Relaxed structures from a DFT study of Zn on Si's site in SiC (P63mc); 4H polytype, hexagonal (h) Si site, neutral

They can include metastable forms, forms that only their symmetry keeps from distorting, and reference structures, such as a clean host or a free molecule. Many lattices were held, and may come from another functional.

A supercell with the defect (36 C, 35 Si and 1 Zn atoms, net moment 2 μB), relaxed in r2SCAN:
72
Lattice="9.228 0 0 4.614 7.9917 0 0 0 10.0714" pbc="T T T"
Si 3.075 0 0.003
Si 6.153 0 0.003
Si 4.615 2.665 -0.001
Si 3.076 5.327 -0.001
Si 6.151 5.328 -0.001
Si 9.228 5.327 0.003
C 1.661 2.735 1.842
C 7.567 2.735 1.842
C 4.614 7.849 1.842
C 6.151 -0.001 1.89
C 4.613 2.665 1.886
C 3.077 5.328 1.886
C 6.151 5.327 1.886
C 9.228 5.329 1.89
C 7.691 7.991 1.89
Si 3.079 1.774 2.523
Si 6.151 1.774 2.522
Zn 9.228 1.776 2.51
Si 4.614 4.44 2.519
Si 7.69 4.444 2.523
Si 10.765 4.442 2.522
Si 6.155 7.104 2.522
Si 9.228 7.104 2.521
Si 12.301 7.102 2.523
C 3.078 1.775 4.414
C 6.151 1.776 4.413
C 4.614 4.44 4.411
C 7.69 4.442 4.414
C 10.766 4.441 4.413
C 6.153 7.103 4.413
C 9.228 7.104 4.414
C 12.302 7.103 4.414
C 9.228 1.776 4.563
Si 3.076 0 5.037
Si 6.152 0 5.037
Si 1.547 2.668 5.043
Si 4.614 2.663 5.033
Si 7.682 2.669 5.043
Si 3.075 5.328 5.033
Si 6.152 5.328 5.033
Si 9.228 5.327 5.037
Si 4.614 7.982 5.043
C 3.076 0 6.925
C 6.152 0 6.925
C 1.545 2.668 6.938
C 4.614 2.662 6.917
C 7.683 2.668 6.938
C 6.153 5.328 6.917
C 9.228 5.328 6.925
C 12.303 5.329 6.917
C 4.614 7.984 6.938
Si 3.084 3.556 7.55
Si 6.144 3.557 7.55
Si 4.613 6.206 7.549
Si 1.539 0.887 7.557
Si 4.614 0.888 7.554
Si 7.688 0.887 7.557
Si 9.228 3.554 7.557
Si 7.69 6.216 7.554
Si 10.766 6.216 7.554
C 1.539 0.887 9.45
C 4.614 0.888 9.449
C 7.689 0.888 9.45
C 3.087 3.558 9.433
C 6.141 3.558 9.433
C 9.228 3.553 9.45
C 4.614 6.203 9.433
C 7.69 6.216 9.449
C 10.766 6.216 9.449
Si 1.545 2.667 10.065
Si 7.684 2.668 10.064
Si 4.613 7.984 10.064

A supercell with the defect (128 C, 127 Si and 1 Zn atoms, net moment 2 μB), relaxed in r2SCAN:
256
Lattice="12.304 0 0 6.152 10.6556 0 0 0 20.1428" pbc="T T T"
Si 6.154 0 0
Si 9.233 0.002 0.004
Si 10.759 2.672 0.003
Si 9.224 5.329 0.001
Si 12.302 5.329 0.001
Si 4.615 7.989 -0.002
Si 7.689 7.986 0.001
Si 10.765 7.991 0.001
Si 13.843 7.993 0.001
Si 6.156 10.642 0.006
Si 9.227 10.653 0.002
C 1.674 2.746 1.835
C 9.236 0.003 1.892
C 4.623 2.664 1.885
C 7.676 2.668 1.886
C 10.66 2.757 1.856
C 3.081 5.338 1.885
C 6.148 5.325 1.886
C 9.215 5.348 1.887
C 12.299 5.336 1.889
C 4.609 7.976 1.886
C 7.702 7.969 1.887
C 10.767 7.993 1.889
C 13.843 7.995 1.889
C 6.175 10.517 1.857
C 9.231 10.647 1.89
C 12.307 10.654 1.889
Zn 12.261 1.744 2.474
Si 3.085 1.76 2.525
Si 6.155 1.771 2.522
Si 9.229 1.786 2.519
Si 4.612 4.44 2.519
Si 7.69 4.445 2.517
Si 10.747 4.457 2.514
Si 13.836 4.459 2.523
Si 6.155 7.101 2.516
Si 9.227 7.104 2.517
Si 12.304 7.11 2.519
Si 15.378 7.108 2.52
Si 7.691 9.742 2.513
Si 10.77 9.765 2.519
Si 13.85 9.772 2.519
Si 16.93 9.759 2.516
C 3.081 1.775 4.414
C 6.154 1.776 4.414
C 9.226 1.78 4.414
C 4.614 4.441 4.413
C 7.69 4.442 4.413
C 13.843 4.447 4.414
C 10.762 4.45 4.413
C 6.154 7.103 4.412
C 9.231 7.106 4.414
C 12.307 7.108 4.414
C 15.381 7.106 4.414
C 7.696 9.76 4.413
C 10.77 9.769 4.414
C 13.846 9.77 4.413
C 16.92 9.764 4.413
C 12.303 1.777 4.585
Si 6.154 0 5.037
Si 9.231 0.001 5.035
Si 1.557 2.676 5.041
Si 4.617 2.665 5.037
Si 7.689 2.667 5.037
Si 10.748 2.681 5.04
Si 3.078 5.331 5.037
Si 6.152 5.328 5.036
Si 9.226 5.332 5.038
Si 12.301 5.331 5.037
Si 4.615 7.99 5.036
Si 7.692 7.988 5.037
Si 10.767 7.993 5.037
Si 13.843 7.994 5.037
Si 6.157 10.631 5.038
Si 9.228 10.651 5.037
C 3.076 -0.001 6.925
C 6.153 0 6.925
C 9.229 0 6.924
C 1.543 2.667 6.937
C 4.615 2.664 6.925
C 7.688 2.665 6.925
C 10.76 2.669 6.938
C 3.076 5.329 6.925
C 6.151 5.327 6.925
C 9.226 5.329 6.926
C 12.303 5.329 6.925
C 4.614 7.99 6.925
C 7.69 7.989 6.926
C 10.766 7.992 6.925
C 13.842 7.992 6.925
C 6.153 10.649 6.937
Si 1.539 0.886 7.556
Si 4.614 0.887 7.555
Si 7.689 0.888 7.555
Si 10.764 0.887 7.556
Si 3.081 3.555 7.56
Si 6.151 3.551 7.556
Si 9.22 3.556 7.56
Si 12.303 3.554 7.557
Si 4.613 6.215 7.556
Si 7.688 6.214 7.557
Si 10.764 6.216 7.556
Si 13.841 6.216 7.555
Si 6.151 8.871 7.56
Si 9.227 8.878 7.556
Si 12.303 8.879 7.555
Si 15.38 8.879 7.555
C 1.536 0.886 9.45
C 4.612 0.886 9.448
C 7.688 0.886 9.448
C 10.764 0.886 9.45
C 6.149 3.55 9.449
C 12.302 3.551 9.45
C 4.612 6.214 9.449
C 7.687 6.214 9.45
C 10.763 6.214 9.449
C 13.84 6.214 9.449
C 9.226 8.878 9.449
C 12.302 8.878 9.448
C 15.378 8.878 9.448
C 3.075 3.551 9.452
C 9.224 3.551 9.452
C 6.15 8.876 9.452
Si 1.537 2.663 10.073
Si 4.614 2.662 10.073
Si 7.688 2.662 10.073
Si 10.764 2.663 10.073
Si 6.15 5.327 10.073
Si 9.226 5.328 10.074
Si 12.303 5.328 10.073
Si 15.379 5.328 10.073
Si 7.69 7.99 10.074
Si 10.765 7.991 10.072
Si 13.841 7.991 10.072
Si 16.916 7.99 10.073
Si 6.151 10.654 10.073
Si 9.228 10.654 10.073
Si 12.303 10.654 10.072
Si 15.378 10.654 10.072
C 0 0 11.959
C 3.076 0 11.959
C 6.152 -0.001 11.959
C 9.228 0 11.959
C 1.537 2.664 11.959
C 4.614 2.663 11.959
C 7.689 2.663 11.96
C 10.766 2.664 11.959
C 3.075 5.328 11.959
C 6.151 5.327 11.959
C 9.228 5.328 11.96
C 12.303 5.328 11.959
C 4.613 7.991 11.96
C 7.69 7.991 11.96
C 10.766 7.992 11.959
C 13.841 7.992 11.959
Si 3.076 1.776 12.59
Si 6.153 1.776 12.59
Si 9.229 1.776 12.59
Si 12.304 1.776 12.59
Si 4.614 4.44 12.59
Si 7.69 4.44 12.59
Si 10.767 4.44 12.59
Si 13.842 4.44 12.59
Si 6.152 7.104 12.59
Si 9.229 7.105 12.59
Si 12.305 7.105 12.59
Si 15.38 7.105 12.59
Si 7.691 9.768 12.59
Si 10.767 9.768 12.59
Si 13.843 9.768 12.591
Si 16.918 9.768 12.59
C 3.077 1.777 14.483
C 6.154 1.777 14.482
C 9.23 1.777 14.483
C 12.305 1.777 14.483
C 4.615 4.441 14.482
C 7.692 4.441 14.482
C 10.768 4.441 14.483
C 13.843 4.441 14.482
C 6.154 7.105 14.482
C 9.231 7.106 14.481
C 12.306 7.106 14.483
C 15.381 7.106 14.481
C 7.692 9.77 14.483
C 10.768 9.769 14.483
C 13.845 9.77 14.484
C 16.92 9.769 14.483
Si 0.001 0.001 15.108
Si 3.077 0 15.107
Si 6.153 0.001 15.108
Si 9.23 0.001 15.109
Si 1.538 2.664 15.106
Si 4.615 2.664 15.104
Si 7.691 2.664 15.105
Si 10.767 2.664 15.107
Si 3.076 5.329 15.104
Si 6.153 5.328 15.105
Si 9.229 5.329 15.105
Si 12.305 5.329 15.107
Si 4.614 7.992 15.105
Si 7.692 7.992 15.105
Si 10.767 7.993 15.107
Si 13.843 7.993 15.107
C 3.077 -0.001 16.994
C 6.153 0 16.995
C 9.23 0.001 16.996
C 1.538 2.664 16.993
C 4.615 2.662 16.99
C 7.689 2.663 16.991
C 10.765 2.664 16.994
C 6.152 5.327 16.991
C 9.228 5.33 16.99
C 12.304 5.329 16.993
C 15.379 5.33 16.99
C 4.612 7.991 16.99
C 7.692 7.99 16.99
C 10.767 7.992 16.995
C 13.843 7.993 16.995
C 6.152 10.654 16.994
Si 1.537 0.885 17.625
Si 4.614 0.886 17.625
Si 7.691 0.887 17.626
Si 10.767 0.888 17.631
Si 3.077 3.553 17.614
Si 6.151 3.551 17.622
Si 9.224 3.554 17.619
Si 12.302 3.553 17.624
Si 4.613 6.215 17.622
Si 7.689 6.215 17.622
Si 10.765 6.216 17.625
Si 13.841 6.216 17.624
Si 6.152 8.874 17.619
Si 9.227 8.878 17.625
Si 12.304 8.879 17.626
Si 15.38 8.88 17.626
C 1.538 0.883 19.518
C 4.613 0.885 19.519
C 7.691 0.887 19.52
C 10.77 0.889 19.526
C 6.149 3.55 19.515
C 3.084 3.556 19.504
C 9.216 3.557 19.505
C 12.301 3.554 19.517
C 4.611 6.212 19.515
C 7.686 6.212 19.514
C 10.763 6.215 19.519
C 13.84 6.216 19.518
C 6.151 8.865 19.504
C 9.226 8.877 19.519
C 12.303 8.878 19.52
C 15.38 8.88 19.52
Si 1.538 2.664 20.122
Si 4.614 2.661 20.139
Si 7.689 2.664 20.14
Si 6.15 5.326 20.14
Si 15.378 5.329 20.14

A supercell with the defect (36 C, 35 Si and 1 Zn atoms, net moment 2 μB), relaxed in HSE06 with r2SCAN's correction to the forces for the k-mesh:
72
Lattice="9.2062 0 0 4.6031 7.9728 0 0 0 10.0483" pbc="T T T"
Si 6.136 -0.001 0.004
Si 4.6 2.657 -0.001
Si 6.132 5.314 0
Si 9.203 5.314 0.003
Si 12.271 5.314 0.001
Si 7.668 7.971 0.004
C 1.666 2.734 1.84
C 7.551 2.733 1.839
C 4.606 7.826 1.848
C 4.6 2.656 1.882
C 3.067 5.312 1.883
C 6.136 5.313 1.883
C 9.205 5.317 1.887
C 7.673 7.969 1.887
C 10.741 7.971 1.887
Si 3.078 1.766 2.519
Si 6.139 1.774 2.512
Zn 9.187 1.765 2.475
Si 4.605 4.43 2.511
Si 7.671 4.436 2.513
Si 10.741 4.44 2.518
Si 6.144 7.081 2.516
Si 9.21 7.089 2.515
Si 12.276 7.081 2.516
C 3.079 1.774 4.404
C 6.142 1.776 4.401
C 4.609 4.434 4.401
C 7.678 4.438 4.402
C 10.747 4.437 4.404
C 6.148 7.088 4.404
C 9.214 7.092 4.405
C 12.28 7.089 4.404
C 9.218 1.773 4.583
Si 3.073 0.001 5.028
Si 6.141 0.003 5.026
Si 1.56 2.671 5.035
Si 4.608 2.659 5.021
Si 7.655 2.673 5.029
Si 3.072 5.317 5.023
Si 6.141 5.317 5.022
Si 9.209 5.318 5.027
Si 4.608 7.949 5.033
C 3.07 0 6.91
C 6.138 0 6.909
C 1.541 2.661 6.923
C 4.603 2.655 6.9
C 7.668 2.661 6.919
C 3.069 5.316 6.903
C 6.139 5.316 6.901
C 9.207 5.316 6.909
C 4.604 7.966 6.923
Si 1.534 0.882 7.541
Si 4.602 0.884 7.539
Si 7.668 0.883 7.542
Si 3.076 3.546 7.535
Si 6.125 3.547 7.533
Si 9.204 3.544 7.54
Si 4.601 6.19 7.535
Si 7.669 6.198 7.539
Si 10.739 6.199 7.539
C 1.528 0.881 9.429
C 4.596 0.881 9.427
C 7.665 0.884 9.429
C 3.071 3.545 9.413
C 6.117 3.546 9.408
C 9.198 3.541 9.428
C 4.596 6.188 9.415
C 7.664 6.196 9.428
C 10.734 6.197 9.428
Si 1.536 2.661 10.036
Si 7.656 2.666 10.042
Si 4.599 7.966 10.045

A supercell with the defect (36 C, 35 Si and 1 Zn atoms, net moment 2 μB), relaxed in PBEsol with r2SCAN's correction to the forces for the k-mesh:
72
Lattice="9.2371 0 0 4.6185 7.9995 0 0 0 10.0796" pbc="T T T"
Si 4.616 2.665 0.001
Si 3.076 5.329 0.002
Si 6.154 5.33 0.001
Si 9.233 5.328 0.004
Si 7.692 7.998 0.003
Si 10.772 7.997 0.003
C 1.651 2.729 1.844
C 7.577 2.728 1.841
C 4.613 7.86 1.84
C 3.08 0.001 1.892
C 4.619 2.668 1.889
C 3.082 5.336 1.89
C 6.158 5.333 1.889
C 9.239 5.333 1.892
C 10.772 7.998 1.892
Si 3.081 1.782 2.524
Si 6.159 1.775 2.526
Zn 9.254 1.796 2.532
Si 4.621 4.446 2.524
Si 7.705 4.445 2.528
Si 10.779 4.442 2.524
Si 6.165 7.118 2.53
Si 9.238 7.111 2.524
Si 12.309 7.116 2.531
C 3.087 1.784 4.417
C 6.163 1.784 4.418
C 4.625 4.451 4.416
C 7.704 4.451 4.419
C 10.783 4.45 4.417
C 6.164 7.118 4.419
C 9.243 7.117 4.418
C 12.32 7.117 4.42
C 9.242 1.781 4.55
Si 3.081 0.005 5.042
Si 6.16 0.004 5.042
Si 1.545 2.67 5.046
Si 4.622 2.67 5.037
Si 7.699 2.67 5.048
Si 3.081 5.336 5.037
Si 6.162 5.338 5.038
Si 9.241 5.335 5.041
Si 0.002 0.001 5.051
C 3.08 0 6.931
C 6.158 -0.001 6.931
C 1.548 2.67 6.943
C 4.62 2.664 6.923
C 7.691 2.67 6.945
C 6.161 5.333 6.923
C 9.238 5.333 6.931
C 12.315 5.334 6.923
C 4.619 7.989 6.946
Si 1.538 0.885 7.562
Si 4.616 0.887 7.561
Si 7.694 0.885 7.561
Si 3.086 3.557 7.556
Si 6.15 3.558 7.556
Si 9.237 3.554 7.562
Si 4.616 6.21 7.557
Si 7.696 6.219 7.561
Si 10.775 6.219 7.561
C 3.085 3.557 9.44
C 6.141 3.556 9.442
C 4.612 6.202 9.442
C 1.534 0.883 9.456
C 4.611 0.883 9.457
C 7.688 0.882 9.455
C 9.232 3.55 9.457
C 7.691 6.216 9.456
C 10.77 6.216 9.457
Si 1.545 2.667 10.078
Si 7.69 2.666 10.072
Si 13.85 7.992 10.068
